Relaxed structures from a DFT study of these cases:
- Cu in place of one Ir atom in the top plane of the Ir(100) surface
- Cu in place of one Ir atom 1.8 Å below the Ir(100) surface
- Cu in place of one Ir atom 3.8 Å below the Ir(100) surface

They can include metastable forms, forms that only their symmetry keeps from distorting, and reference structures, such as a clean host or a free molecule. Many lattices were held, and may come from another functional. Learned potentials proposed many of the starting structures, and made any amorphous part.

A slab (1 Cu and 47 Ir atoms), relaxed in rev-vdW-DF2 with the first 16 atoms held:
48
Lattice="7.7231 0 0 0 7.7231 0 0 0 23.2" pbc="T T F"
Ir 1.931 0 5.5
Ir 5.792 0 5.5
Ir 0 1.931 5.5
Ir 3.862 1.931 5.5
Ir 1.931 3.862 5.5
Ir 5.792 3.862 5.5
Ir 0 5.792 5.5
Ir 3.862 5.792 5.5
Ir 0 0 7.431
Ir 3.862 0 7.431
Ir 1.931 1.931 7.431
Ir 5.792 1.931 7.431
Ir 0 3.862 7.431
Ir 3.862 3.862 7.431
Ir 1.931 5.792 7.431
Ir 5.792 5.792 7.431
Ir 3.867 1.931 9.36
Ir 7.718 1.931 9.36
Ir 1.931 3.867 9.36
Ir 5.792 3.863 9.351
Ir 3.863 5.793 9.351
Ir 7.721 5.792 9.351
Ir 1.931 7.718 9.359
Ir 5.792 7.721 9.351
Ir 0 -0.001 11.289
Ir 3.862 0 11.29
Ir 1.931 1.931 11.298
Ir 5.793 1.931 11.286
Ir 0 3.862 11.29
Ir 3.862 3.862 11.289
Ir 1.931 5.792 11.286
Ir 5.793 5.792 11.291
Ir 1.931 0.012 13.238
Ir 5.793 0.011 13.218
Ir 0.012 1.931 13.237
Ir 3.85 1.931 13.238
Ir 1.931 3.85 13.237
Ir 5.793 3.851 13.219
Ir 0.012 5.792 13.218
Ir 3.851 5.792 13.218
Ir 5.793 1.931 15.046
Ir 3.883 3.882 15.05
Ir 7.704 3.882 15.05
Ir 1.932 5.792 15.046
Ir 5.793 5.792 15.042
Ir 3.883 7.703 15.05
Ir 7.704 7.703 15.05
Cu 1.931 1.931 15.11

A slab (1 Cu and 47 Ir atoms), relaxed in rev-vdW-DF2 with the first 16 atoms held:
48
Lattice="7.7231 0 0 0 7.7231 0 0 0 23.2" pbc="T T F"
Ir 1.931 0 5.5
Ir 5.792 0 5.5
Ir 0 1.931 5.5
Ir 3.862 1.931 5.5
Ir 1.931 3.862 5.5
Ir 5.792 3.862 5.5
Ir 0 5.792 5.5
Ir 3.862 5.792 5.5
Ir 0 0 7.431
Ir 3.862 0 7.431
Ir 1.931 1.931 7.431
Ir 5.792 1.931 7.431
Ir 0 3.862 7.431
Ir 3.862 3.862 7.431
Ir 1.931 5.792 7.431
Ir 5.792 5.792 7.431
Ir 0.001 1.931 9.35
Ir 3.861 1.931 9.35
Ir 0.001 5.792 9.35
Ir 3.861 5.792 9.349
Ir 1.931 0 9.357
Ir 5.792 0 9.351
Ir 1.93 3.861 9.363
Ir 5.793 3.862 9.356
Ir 3.867 0 11.28
Ir 7.718 0 11.28
Ir 1.931 1.923 11.284
Ir 5.793 1.925 11.28
Ir 3.87 3.862 11.283
Ir 7.715 3.862 11.284
Ir 1.931 5.8 11.284
Ir 5.792 5.798 11.28
Cu 1.931 3.862 13.131
Ir 1.931 0 13.228
Ir 3.868 1.925 13.215
Ir 7.717 1.924 13.215
Ir 5.793 3.862 13.228
Ir 3.869 5.799 13.215
Ir 7.717 5.799 13.215
Ir 5.792 0 13.256
Ir 1.931 1.982 15.017
Ir 0.052 3.861 15.016
Ir 3.812 3.861 15.017
Ir 1.931 5.741 15.017
Ir 0.015 0 15.059
Ir 3.848 0 15.059
Ir 5.793 1.945 15.059
Ir 5.793 5.778 15.059

A slab (1 Cu and 47 Ir atoms), relaxed in rev-vdW-DF2 with the first 16 atoms held:
48
Lattice="7.7231 0 0 0 7.7231 0 0 0 23.2" pbc="T T F"
Ir 1.931 0 5.5
Ir 5.792 0 5.5
Ir 0 1.931 5.5
Ir 3.862 1.931 5.5
Ir 1.931 3.862 5.5
Ir 5.792 3.862 5.5
Ir 0 5.792 5.5
Ir 3.862 5.792 5.5
Ir 0 0 7.431
Ir 3.862 0 7.431
Ir 1.931 1.931 7.431
Ir 5.792 1.931 7.431
Ir 0 3.862 7.431
Ir 3.862 3.862 7.431
Ir 1.931 5.792 7.431
Ir 5.792 5.792 7.431
Ir 1.935 0 9.343
Ir 5.788 0 9.343
Ir 0 1.935 9.343
Ir 0 5.788 9.343
Ir 3.861 1.931 9.352
Ir 1.931 3.862 9.352
Ir 5.792 3.862 9.352
Ir 3.861 5.792 9.352
Ir -0.001 0 11.282
Ir 3.861 0.001 11.277
Ir 1.921 1.922 11.276
Ir 5.802 1.922 11.276
Ir 0 3.862 11.277
Cu 3.861 3.862 11.278
Ir 1.921 5.803 11.276
Ir 5.802 5.803 11.276
Ir 1.933 0.001 13.226
Ir 5.79 0.001 13.226
Ir 0 1.934 13.226
Ir 3.861 1.939 13.216
Ir 1.938 3.863 13.217
Ir 5.785 3.862 13.216
Ir 0 5.791 13.226
Ir 3.861 5.786 13.217
Ir 0 0.001 15.049
Ir 3.861 0.001 15.029
Ir 0 3.863 15.029
Ir 3.861 3.862 15.044
Ir 1.93 1.932 15.051
Ir 5.792 1.932 15.051
Ir 1.93 5.794 15.051
Ir 5.792 5.793 15.051
